Relaxed structures: PdGe on AlGaAs2(110)

The contact is strained to fit the semiconductor's face, in one or more orientations, and the learned potential PET-MAD chose the terminations. DFT then relaxed each cell, with the semiconductor's middle held.

A periodic cell with two interfaces (Al28As52Ga24Ge40Pd49), relaxed in r2SCAN:
193
Lattice="4.0147 5.6667 0 -12.0441 5.6667 0 6.5402 -2.1022 41.8787" pbc="T T T"
Al -6.022 2.833 0
Al -2.007 2.833 0
Al 2.007 2.833 0
As -8.029 4.245 0
As -4.015 4.245 0
As 0 4.245 0
Al -6.022 8.5 0
As -8.029 9.911 0
As -2.007 1.422 2.007
Ga -8.029 5.667 2.007
Ga -4.015 5.667 2.007
Ga 0 5.667 2.007
Ga 4.015 5.667 2.007
As -10.037 7.089 2.007
As -6.022 7.089 2.007
As -2.007 7.089 2.007
Al -2.007 2.833 4.015
Al 2.007 2.833 4.015
As -8.029 4.245 4.015
As -4.015 4.245 4.015
As 0 4.245 4.015
Al -6.022 8.5 4.015
Al -2.007 8.5 4.015
As -8.029 9.911 4.015
As -2.007 1.422 6.022
As 2.007 1.422 6.022
Ga -8.029 5.667 6.022
Ga -4.015 5.667 6.022
Ga 0 5.667 6.022
Ga 4.015 5.667 6.022
As -6.022 7.089 6.022
As -2.007 7.089 6.022
Al 1.992 2.825 8.049
Al -2.012 2.863 8.009
As -8.038 4.24 8.028
As 4.026 4.185 7.988
As -4.018 4.254 8.003
As 0.003 4.257 8.036
Al -2.01 8.511 8.011
Al -6.003 8.453 8.088
Ga 4.006 5.718 9.856
As -2.004 1.452 9.992
Ga -8.004 5.63 10.049
Ga -3.997 5.679 9.986
Ga 0.019 5.703 10.027
As -1.999 7.119 10.011
As 2.017 1.423 10.078
As -6.018 7.075 10.155
As -3.81 4.238 12.01
Al -1.908 8.597 11.973
As -0.058 4.406 12.126
As 3.837 4.783 12.133
Al -1.782 2.603 12.171
As -8.083 4.305 12.164
Al 1.35 2.2 12.356
Al -5.61 8 12.467
Pd -0.346 0.949 13.732
Pd 1.954 4.261 13.707
Pd 2.784 0.417 13.792
Pd -1.995 5.17 13.765
Pd -5.082 5.65 13.754
Pd -0.284 7.827 13.802
Pd -3.304 8.047 13.923
Pd 4.796 3.591 13.957
Ge -7.057 6.881 14.681
Ge -1.975 2.708 14.773
Ge 0.099 5.645 14.939
Ge -5.076 9.66 15.066
Ge 1.521 1.998 15.152
Ge -5.593 3.509 15.413
Ge -3.43 6.163 15.526
Ge 3.437 4.823 15.718
Pd 3.412 0.445 16.598
Pd -0.583 1.59 16.58
Pd 1.239 4.033 16.583
Pd -1.657 4.532 16.587
Pd -5.711 5.773 16.599
Pd 0.421 7.725 16.611
Pd 5.234 2.973 16.665
Pd -3.717 8.445 16.715
Ge 5.192 5.466 17.645
Ge -1.77 6.949 17.662
Ge -3.867 4.207 17.793
Ge 3.074 2.623 17.895
Ge 1.655 6.264 18.183
Ge -7.359 4.769 18.347
Ge -0.337 3.387 18.458
Ge -5.406 7.632 18.46
Pd 2.771 0.544 19.48
Pd -0.204 0.931 19.455
Pd 4.805 3.681 19.471
Pd 1.865 4.143 19.479
Pd -2.143 5.146 19.461
Pd -5.182 5.308 19.531
Pd -0.219 7.791 19.479
Pd -3.131 8.095 19.52
Ge -1.984 2.719 20.5
Ge -7.072 6.918 20.553
Ge -5.001 9.65 20.615
Ge 0.018 5.572 20.744
Ge 1.519 1.903 21.106
Ge -5.531 3.431 21.261
Ge 3.479 4.816 21.314
Ge -3.497 6.216 21.292
Pd -0.67 1.601 22.347
Pd 5.312 3.094 22.331
Pd 1.266 4.047 22.347
Pd 0.385 7.695 22.326
Pd 3.389 0.326 22.35
Pd -1.68 4.499 22.357
Pd -5.738 5.759 22.381
Pd -3.698 8.572 22.417
Ge 5.124 5.48 23.357
Ge -1.815 6.915 23.383
Ge 3.139 2.62 23.553
Ge -3.847 4.159 23.616
Ge 1.593 6.184 23.892
Ge -5.411 7.725 24.127
Ge -0.316 3.361 24.19
Ge -7.294 4.782 24.151
Pd 2.778 0.558 25.123
Pd -0.284 0.85 25.173
Pd 4.837 3.661 25.238
Pd -5.114 5.525 25.239
Pd 1.899 4.074 25.255
Pd -2.07 5.123 25.258
Pd -0.247 7.567 25.261
Pd -3.15 8.025 25.272
Ge -2.057 2.7 26.103
Ge 7.138 3.998 26.329
Ge 4.921 1.362 26.422
Ge 1.47 1.9 26.7
Ge 0.031 5.512 26.686
Ge -5.44 3.486 26.905
Ge -3.478 6.187 27.079
Ge 3.482 4.796 27.173
Pd 3.212 0.241 27.918
Pd -0.684 1.555 27.88
Pd -5.822 5.669 28.027
Pd 5.454 3.534 28.082
Pd 1.323 3.899 28.088
Pd -1.826 4.466 28.126
Pd 0.448 7.845 28.104
Pd -3.5 8.66 28.1
Al 4.926 5.805 29.381
Al -0.169 5.755 29.472
As 2.415 2.133 29.719
Al -3.278 6.193 29.672
As -1.528 7.964 29.744
As 6.691 2.117 29.83
As -1.72 2.633 29.78
Al 4.602 0.782 29.864
Pd 2.299 5.762 30
As 4.506 4.936 31.735
Ga 2.536 3.452 31.836
Ga -5.478 3.608 31.836
As 0.555 5.003 31.834
As 4.531 -0.663 31.851
Ga 6.564 3.54 31.864
As -3.499 5.053 31.866
Ga -1.515 3.646 31.996
Al 0.521 0.674 33.791
Al 0.515 6.417 33.849
As -1.484 7.833 33.836
Al 4.533 0.724 33.86
As -1.467 2.112 33.874
As 2.513 2.104 33.873
As 6.529 2.149 33.875
Al -3.501 6.437 33.871
As 4.533 -0.68 35.857
Ga -5.504 3.565 35.857
Ga -1.489 3.565 35.857
Ga 2.526 3.565 35.857
Ga 6.54 3.565 35.857
As -3.496 4.987 35.857
As 0.518 4.987 35.857
As 4.533 4.987 35.857
Al 0.518 0.731 37.864
Al 4.533 0.731 37.864
As -1.489 2.142 37.864
As 2.525 2.142 37.864
As 6.54 2.142 37.864
Al -3.497 6.398 37.864
Al 0.518 6.398 37.864
As -1.489 7.809 37.864
As 4.533 -0.68 39.871
Ga -5.504 3.565 39.871
Ga -1.489 3.565 39.871
Ga 2.526 3.565 39.871
Ga 6.54 3.565 39.871
As -3.496 4.987 39.871
As 0.518 4.987 39.871
As 4.533 4.987 39.871

A periodic cell with two interfaces (Al35As65Ga31Ge50Pd62), relaxed in r2SCAN:
243
Lattice="-8.0294 5.6667 0 -4.0147 -11.3334 0 -3.8532 -3.9904 42.197" pbc="T T T"
Al -6.022 -8.5 0
As -8.029 -7.089 0
As -4.015 -7.089 0
Al -10.037 -2.833 0
Al -6.022 -2.833 0
Al -2.007 -2.833 0
As -8.029 -1.422 0
As -4.015 -1.422 0
Al -6.022 2.833 0
As -8.029 4.245 0
As -6.022 -9.911 2.007
Ga -12.044 -5.667 2.007
Ga -8.029 -5.667 2.007
Ga -4.015 -5.667 2.007
As -10.037 -4.245 2.007
As -6.022 -4.245 2.007
As -2.007 -4.245 2.007
Ga -8.029 0 2.007
Ga -4.015 0 2.007
As -6.022 1.422 2.007
Al -6.022 -8.5 4.015
As -8.029 -7.089 4.015
As -4.015 -7.089 4.015
Al -10.037 -2.833 4.015
Al -6.022 -2.833 4.015
Al -2.007 -2.833 4.015
As -8.029 -1.422 4.015
As -4.015 -1.422 4.015
Al -6.022 2.833 4.015
As -8.029 4.245 4.015
As -6.022 -9.911 6.022
Ga -12.044 -5.667 6.022
Ga -8.029 -5.667 6.022
Ga -4.015 -5.667 6.022
As -10.037 -4.245 6.022
As -6.022 -4.245 6.022
As -2.007 -4.245 6.022
Ga -8.029 0 6.022
Ga -4.015 0 6.022
As -6.022 1.422 6.022
As -8.018 4.122 7.874
Al -6.004 -8.486 8.039
As -8.013 -7.082 8.005
Al -2.025 -2.871 8.021
Al -10.07 -2.784 8.042
As -4.022 -1.466 8.007
Al -5.971 2.812 8.01
As -4.043 -7.032 8.079
Al -6.069 -2.833 8.09
As -8.055 -1.396 8.108
Ga -11.976 -5.742 9.752
Ga -8.024 -5.585 9.95
As -5.928 -9.989 10.013
As -10.072 -4.239 10.02
Ga -3.971 -0.011 9.965
As -10.053 1.409 10.039
As -5.982 1.362 9.966
Ga -4.115 -5.559 10.075
As -6.114 -4.103 10.221
Ga -8.005 0.01 10.178
As -7.888 -7.258 11.684
As -11.842 -7.182 11.735
Al -1.893 -2.695 11.893
Al -9.851 -8.64 11.995
Al -5.845 -8.413 12.101
As -3.883 -1.152 12.197
As -4.118 -6.538 12.348
Al -10.877 -4.289 12.339
Pd -5.35 -10.765 12.542
As -7.777 -0.305 12.72
Al -6.702 -3.718 12.767
Pd -5.798 -1.629 13.81
Pd -10.107 -0.675 13.903
Pd -7.723 -10.834 14.027
Pd -4.074 -8.566 13.983
Pd -11.267 -6.176 14.017
Pd -9.082 -4.178 14.016
Pd -6.661 1.628 14.042
Pd -8.504 -7.505 14.071
Pd -4.933 -5.006 14.058
Pd -2.915 -2.869 14.069
Ge -5.697 -12.136 14.813
Ge -8.185 -2.065 14.781
Ge -6.537 -8.871 14.903
Ge -7.248 -5.564 14.869
Ge -9.086 1.41 14.853
Ge -10.25 -7.799 15.712
Ge -3.737 -6.631 15.746
Ge -10.94 -4.369 15.74
Ge -5.415 0.228 15.742
Ge -4.739 -3.148 15.756
Pd -6.59 -1.766 16.722
Pd -9.403 -0.517 16.718
Pd -6.971 -10.718 16.787
Pd -4.877 -8.618 16.782
Pd -7.768 -7.358 16.805
Pd -12.135 -6.379 16.786
Pd -5.674 -5.257 16.823
Pd -8.539 -4.003 16.821
Pd -2.214 -2.761 16.818
Pd -7.38 1.585 16.806
Ge -8.9 -9.346 17.846
Ge -3.256 -4.787 17.848
Ge -10.428 -2.576 17.843
Ge -4.087 -1.405 17.837
Ge -9.666 -5.993 17.861
Ge -5.247 -10.501 18.56
Ge -12.516 -8.224 18.594
Ge -6.051 -7.109 18.592
Ge -6.832 -3.689 18.577
Ge -7.725 -0.287 18.572
Pd -7.729 -10.874 19.621
Pd -9.299 -4.113 19.643
Pd -12.161 -2.848 19.649
Pd -5.795 -1.658 19.648
Pd -10.14 -0.682 19.617
Pd -10.595 -9.635 19.653
Pd -8.521 -7.505 19.66
Pd -11.387 -6.219 19.661
Pd -4.956 -5.095 19.661
Pd -2.926 -2.939 19.67
Ge -5.803 -12.273 20.707
Ge -6.58 -8.886 20.706
Ge -7.405 -5.498 20.738
Ge -8.226 -2.077 20.703
Ge -9.041 1.32 20.711
Ge -4.644 -3.219 21.439
Ge -10.221 -7.763 21.457
Ge -3.807 -6.633 21.451
Ge -11.003 -4.36 21.453
Ge -5.411 0.193 21.459
Pd -6.954 -10.759 22.495
Pd -4.874 -8.664 22.534
Pd -7.753 -7.381 22.53
Pd -12.125 -6.354 22.522
Pd -8.583 -3.93 22.498
Pd -6.518 -1.825 22.514
Pd -9.395 -0.567 22.5
Pd -7.337 1.572 22.525
Pd -10.222 2.866 22.5
Pd -5.717 -5.227 22.556
Ge -8.877 -9.377 23.586
Ge -9.629 -5.964 23.579
Ge -3.302 -4.853 23.552
Ge -10.502 -2.534 23.622
Ge -4.053 -1.403 23.58
Ge -5.247 -10.502 24.324
Ge -12.493 -8.235 24.273
Ge -6.022 -7.15 24.347
Ge -6.879 -3.689 24.313
Ge -7.721 -0.291 24.334
Pd -11.346 -6.244 25.346
Pd -9.297 -4.061 25.326
Pd -2.884 -3.043 25.308
Pd -5.81 -1.66 25.278
Pd -7.701 -10.851 25.359
Pd -10.606 -9.604 25.399
Pd -8.415 -7.57 25.421
Pd -10.219 -0.613 25.442
Pd -4.992 -5.1 25.453
Pd -12.174 -2.89 25.487
Ge -13.783 -6.695 26.332
Ge -7.428 -5.488 26.392
Ge -9.013 1.344 26.483
Ge -8.424 -1.935 26.58
Ge -6.546 -8.951 26.689
Ge -9.411 -11.264 27.134
Ge -10.136 -7.751 27.216
Ge -10.847 -4.455 27.208
Ge -4.534 -3.211 27.222
Ge -11.942 -1.025 27.314
Pd -6.441 -1.946 28.039
Pd -6.913 -11.071 28.102
Pd -14.215 -8.392 28.094
Pd -11.225 -9.783 28.171
Pd -12.029 -6.49 28.164
Pd -5.864 -5.167 28.244
Pd -8.61 -3.849 28.151
Pd -7.725 -7.381 28.347
Pd -12.651 -3.249 28.44
Pd -9.682 -0.305 28.41
Ga -8.83 -9.472 29.057
Al -10.346 -2.485 29.456
Pd -4.543 -3.158 29.707
Al -5.615 -7.122 29.92
Al -9.971 -6.65 29.915
As -7.86 -5.306 30.001
As -11.675 0.176 30.017
Al -13.83 -6.863 30.074
As -7.885 0.227 30.14
As -12.011 -5.112 30.265
Al -5.911 -1.147 30.336
As -7.859 -11.181 30.544
As -9.914 -8.122 32.025
As -9.865 -2.585 32.008
Ga -11.863 -9.642 32.122
Ga -3.707 -4.042 32.123
As -13.833 -8.199 32.158
As -5.83 -8.128 32.178
Ga -7.9 -4.061 32.191
As -5.843 -2.725 32.208
Ga -7.851 -9.479 32.277
Ga -11.875 -3.903 32.4
As -11.855 -11.075 34.138
Al -9.89 -6.845 34.139
Al -9.835 -1.182 34.093
Al -9.855 -12.499 34.153
As -7.879 -11.041 34.184
Al -13.912 -6.813 34.171
Al -5.838 -6.775 34.194
As -11.893 -5.449 34.245
As -7.886 -5.444 34.198
As -11.831 0.246 34.162
Ga -11.883 -9.657 36.175
Ga -7.868 -9.657 36.175
As -13.89 -8.235 36.175
As -9.875 -8.235 36.175
As -5.861 -8.235 36.175
Ga -11.883 -3.99 36.175
Ga -7.868 -3.99 36.175
Ga -3.853 -3.99 36.175
As -9.875 -2.568 36.175
As -5.861 -2.568 36.175
Al -9.875 -12.491 38.182
As -11.883 -11.079 38.182
As -7.868 -11.079 38.182
Al -13.89 -6.824 38.182
Al -9.875 -6.824 38.182
Al -5.861 -6.824 38.182
As -11.883 -5.413 38.182
As -7.868 -5.413 38.182
Al -9.875 -1.157 38.182
As -11.883 0.254 38.182
Ga -11.883 -9.657 40.19
Ga -7.868 -9.657 40.19
As -13.89 -8.235 40.19
As -9.875 -8.235 40.19
As -5.861 -8.235 40.19
Ga -11.883 -3.99 40.19
Ga -7.868 -3.99 40.19
Ga -3.853 -3.99 40.19
As -9.875 -2.568 40.19
As -5.861 -2.568 40.19

A periodic cell with two interfaces (Al21As42Ga21Ge30Pd35), relaxed in r2SCAN:
149
Lattice="0 5.6667 0 -12.0441 0 0 0.589 1.0022 43.4066" pbc="T T T"
Al -10.037 2.833 0
Al -6.022 2.833 0
Al -2.007 2.833 0
As -8.029 4.245 0
As -4.015 4.245 0
As 0 4.245 0
As -10.037 1.422 2.007
As -6.022 1.422 2.007
As -2.007 1.422 2.007
Ga -8.029 5.667 2.007
Ga -4.015 5.667 2.007
Ga 0 5.667 2.007
Al -10.037 2.833 4.015
Al -6.022 2.833 4.015
Al -2.007 2.833 4.015
As -8.029 4.245 4.015
As -4.015 4.245 4.015
As 0 4.245 4.015
As -10.037 1.422 6.022
As -6.022 1.422 6.022
As -2.007 1.422 6.022
Ga -8.029 5.667 6.022
Ga -4.015 5.667 6.022
Ga 0 5.667 6.022
Al -10.029 2.829 8.033
Al -6.035 2.825 8.039
Al -2.013 2.857 8.033
As -8.028 4.24 8.04
As 0.008 4.243 8.012
As -4.032 4.251 8.029
As -10.009 1.408 10.032
Ga -3.975 5.716 10.011
Ga 0.004 5.7 9.983
As -6.058 1.41 10.07
As -1.97 1.449 10.052
Ga -8.038 5.632 10.067
As -3.969 4.081 11.913
As -0.012 4.233 11.905
Al -10.086 2.806 12.052
Al -6.082 2.867 12.054
As -8.183 4.411 12.25
Al -1.942 2.639 12.252
Pd -3.908 0.984 12.655
Pd -10.399 5.128 13.669
Ge -11.098 1.811 14.243
Pd -7.802 0.715 14.259
Pd -1.51 0.961 14.258
Pd -7.027 3.673 14.338
Ge -3.24 4.767 14.252
Ge -5.458 1.775 14.369
Pd -0.885 3.702 14.367
Pd -4.665 3.616 16.036
Pd -3.971 0.778 16.117
Ge -8.257 2.493 16.095
Ge -2.252 2.582 16.082
Pd -10.581 3.521 16.14
Ge -6.4 5.422 16.076
Ge -0.208 5.405 16.072
Pd -9.947 0.707 16.242
Pd -1.631 0.837 17.882
Pd -6.908 3.653 17.948
Ge -3.319 4.681 17.938
Pd -7.633 0.829 18.023
Ge -5.24 1.844 17.987
Ge -11.283 1.858 18.003
Pd -0.918 3.683 17.953
Ge -9.302 4.644 17.992
Pd -3.884 0.753 19.815
Ge -8.264 2.606 19.812
Ge -2.231 2.581 19.797
Pd -10.672 3.608 19.831
Pd -4.61 3.583 19.825
Ge -6.265 5.402 19.82
Ge -0.306 5.445 19.789
Pd -9.938 0.772 19.858
Pd -7.611 0.836 21.642
Pd -1.626 0.837 21.687
Ge -5.217 1.813 21.691
Ge -11.304 1.862 21.662
Pd -6.893 3.658 21.658
Pd -0.92 3.684 21.66
Ge -9.284 4.658 21.656
Ge -3.297 4.697 21.69
Pd -9.913 0.768 23.422
Ge -8.256 2.61 23.507
Ge -2.218 2.579 23.535
Pd -10.646 3.6 23.498
Pd -4.631 3.572 23.502
Ge -6.286 5.419 23.496
Ge -0.263 5.427 23.507
Pd -3.903 0.771 23.617
Pd -7.67 0.871 25.264
Ge -3.261 4.647 25.339
Ge -9.321 4.735 25.333
Pd -1.492 0.796 25.447
Ge -11.182 1.771 25.365
Ge -5.371 1.9 25.417
Pd -0.81 3.644 25.36
Pd -7.01 3.75 25.357
Pd -3.931 0.695 27.034
Ge -2.335 2.588 27.052
Pd -10.447 3.48 27.056
Pd -9.953 0.685 27.222
Pd -4.666 3.606 27.15
Ge -6.364 5.458 27.178
Ge -0.172 5.215 27.335
Pd -2.271 4.619 28.509
As -9.387 2.498 29.127
Ga -7.347 1.002 29.176
As -5.41 2.53 29.328
Ga -11.427 1.065 29.387
As -1.457 2.404 29.505
Ga -3.524 0.993 29.559
Al -9.428 3.819 31.259
As -7.456 5.289 31.268
Al -5.476 3.843 31.379
Al -1.406 3.92 31.411
As -11.417 5.264 31.36
As -3.462 5.216 31.504
Ga -7.459 0.982 33.328
As -9.434 2.446 33.319
Ga -11.423 1.015 33.372
Ga -3.428 1.055 33.435
As -5.465 2.42 33.377
As -1.392 2.432 33.381
Al -9.441 3.832 35.36
Al -5.449 3.841 35.376
Al -1.406 3.844 35.383
As -3.426 5.245 35.396
As -11.442 5.255 35.376
As -7.448 5.257 35.366
Ga -11.455 1.002 37.385
Ga -7.44 1.002 37.385
Ga -3.426 1.002 37.385
As -9.448 2.424 37.385
As -5.433 2.424 37.385
As -1.418 2.424 37.385
Al -9.448 3.836 39.392
Al -5.433 3.836 39.392
Al -1.418 3.836 39.392
As -11.455 5.247 39.392
As -7.44 5.247 39.392
As -3.426 5.247 39.392
Ga -11.455 1.002 41.399
Ga -7.44 1.002 41.399
Ga -3.426 1.002 41.399
As -9.448 2.424 41.399
As -5.433 2.424 41.399
As -1.418 2.424 41.399

A periodic cell with two interfaces (Al29As52Ga24Ge31Pd37), relaxed in r2SCAN:
173
Lattice="8.0294 0 0 0 11.3334 0 1.5611 -0.9936 38.2959" pbc="T T T"
Al 2.007 2.833 0
Al 6.022 2.833 0
As 0 4.245 0
As 4.015 4.245 0
Al 2.007 8.5 0
Al 6.022 8.5 0
As 0 9.911 0
As 4.015 9.911 0
Ga 4.015 0 2.007
Ga 8.029 0 2.007
As 2.007 1.422 2.007
As 6.022 1.422 2.007
Ga 4.015 5.667 2.007
Ga 8.029 5.667 2.007
As 2.007 7.089 2.007
As 6.022 7.089 2.007
Al 2.007 2.833 4.015
Al 6.022 2.833 4.015
As 4.015 4.245 4.015
As 8.029 4.245 4.015
Al 2.007 8.5 4.015
Al 6.022 8.5 4.015
As 4.015 9.911 4.015
As 8.029 9.911 4.015
Ga 4.015 0 6.022
Ga 8.029 0 6.022
As 2.007 1.422 6.022
As 6.022 1.422 6.022
Ga 4.015 5.667 6.022
Ga 8.029 5.667 6.022
As 2.007 7.089 6.022
As 6.022 7.089 6.022
Al 2.008 2.815 8.01
As 4.007 4.245 8.004
As 8.031 4.199 7.976
As 4.016 9.909 8.043
As 8.009 9.907 7.98
Al 6.001 2.81 8.087
Al 1.995 8.508 8.067
Al 6.028 8.497 8.068
Ga 8.103 5.674 9.893
Ga 4.054 5.812 9.89
Ga 7.892 -0.026 9.969
As 1.905 1.344 9.966
Ga 3.976 -0.011 10.055
As 6.107 7.086 10.104
As 2.034 7.182 10.139
As 5.954 1.473 10.195
Al 1.789 3.008 11.716
As 3.867 4.282 11.745
As 7.938 9.662 11.817
As 7.814 4.457 12.08
As 3.723 10.248 12.288
Al 5.984 2.59 12.516
Al 6.56 7.393 12.584
Al 1.84 8.123 12.553
Al 6.02 10.1 13.172
Pd 1.552 10.473 13.517
Ge 3.09 5.934 13.597
Pd 4.418 8.116 13.71
Pd 8.382 2.532 13.794
Pd 8.497 6.28 13.752
Pd 4.646 0.716 13.913
Ge 2.813 2.313 14.001
Pd 4.618 3.993 14.138
Ge 7.761 0.288 14.827
Pd 6.009 6.266 15.321
Pd 2.051 8.119 15.363
Pd 2.102 4.419 15.502
Ge 7.655 4.376 15.521
Pd 6.258 2.267 15.559
Ge 7.669 8.109 15.552
Pd 6.039 10.016 15.615
Pd 2.066 0.693 15.691
Ge 4.422 8.141 16.282
Ge 4.487 0.625 16.462
Ge 4.536 4.344 16.529
Ge 2.263 9.995 17.093
Ge 2.333 6.28 17.154
Ge 2.324 2.556 17.284
Ge 7.116 6.272 17.771
Ge 7.193 2.445 17.874
Ge 7.16 10.077 17.924
Pd 0.763 8.129 18.019
Pd 0.737 4.414 18.055
Pd 4.726 6.314 18.093
Pd 4.679 10.01 18.09
Pd 0.766 0.59 18.18
Pd 4.752 2.479 18.174
Pd 6.397 4.371 19.633
Pd 6.424 8.154 19.595
Pd 6.38 0.596 19.664
Pd 2.334 6.277 19.698
Pd 2.357 9.995 19.679
Ge 3.938 0.586 19.835
Pd 2.342 2.528 19.793
Ge 3.998 8.137 19.841
Ge 3.993 4.405 19.931
Ge 8.787 8.138 20.542
Ge 8.802 0.637 20.617
Ge 8.766 4.375 20.564
Ge 6.622 6.258 21.339
Ge 6.609 10.026 21.318
Ge 6.596 2.493 21.382
Pd 5.056 0.6 22.21
Pd 0.999 6.226 22.223
Ge 3.425 6.274 22.2
Pd 5.084 8.114 22.188
Ge 3.446 9.991 22.209
Pd 0.977 10.067 22.227
Pd 0.946 2.529 22.322
Ge 3.417 2.552 22.331
Pd 5.101 4.413 22.38
Pd 2.731 0.596 23.819
Pd 2.746 8.108 23.803
Ge 8.348 8.195 23.817
Pd 6.573 9.962 23.827
Pd 6.637 2.369 23.944
Pd 2.66 4.47 23.889
Pd 6.797 6.283 23.938
Ge 8.311 0.484 24.001
Ge 8.244 4.352 24.027
Ge 5.087 0.372 24.727
Ge 4.86 5.146 24.872
Al 3.781 7.384 26.003
Al 3.271 1.691 26.125
As 5.643 9.041 26.117
Pd 1.309 -0.051 26.171
Al 7.759 2.02 26.211
As 1.653 3.584 26.195
Al 7.429 7.346 26.201
As 1.58 8.622 26.168
As 5.401 3.153 26.265
As 7.555 0.471 28.195
As 3.667 6.164 28.21
Ga 5.553 10.354 28.168
As 3.533 0.425 28.266
Ga 5.573 4.609 28.327
Ga 1.627 4.819 28.28
As 7.546 6.054 28.275
Ga 1.565 10.302 28.431
As 1.578 3.298 30.238
As 5.581 8.976 30.236
Al 3.544 1.841 30.269
Al 7.624 1.85 30.254
As 5.578 3.203 30.307
Al 3.627 7.508 30.254
Al 7.52 7.486 30.255
As 1.545 8.828 30.315
As 3.568 0.429 32.274
As 7.583 0.429 32.274
Ga 1.561 4.673 32.274
Ga 5.576 4.673 32.274
As 3.568 6.095 32.274
As 7.583 6.095 32.274
Ga 1.561 10.34 32.274
Ga 5.576 10.34 32.274
Al 3.568 1.84 34.281
Al 7.583 1.84 34.281
As 1.561 3.251 34.281
As 5.576 3.251 34.281
Al 3.568 7.506 34.281
Al 7.583 7.506 34.281
As 1.561 8.918 34.281
As 5.576 8.918 34.281
As 3.568 0.429 36.289
As 7.583 0.429 36.289
Ga 1.561 4.673 36.289
Ga 5.576 4.673 36.289
As 3.568 6.095 36.289
As 7.583 6.095 36.289
Ga 1.561 10.34 36.289
Ga 5.576 10.34 36.289
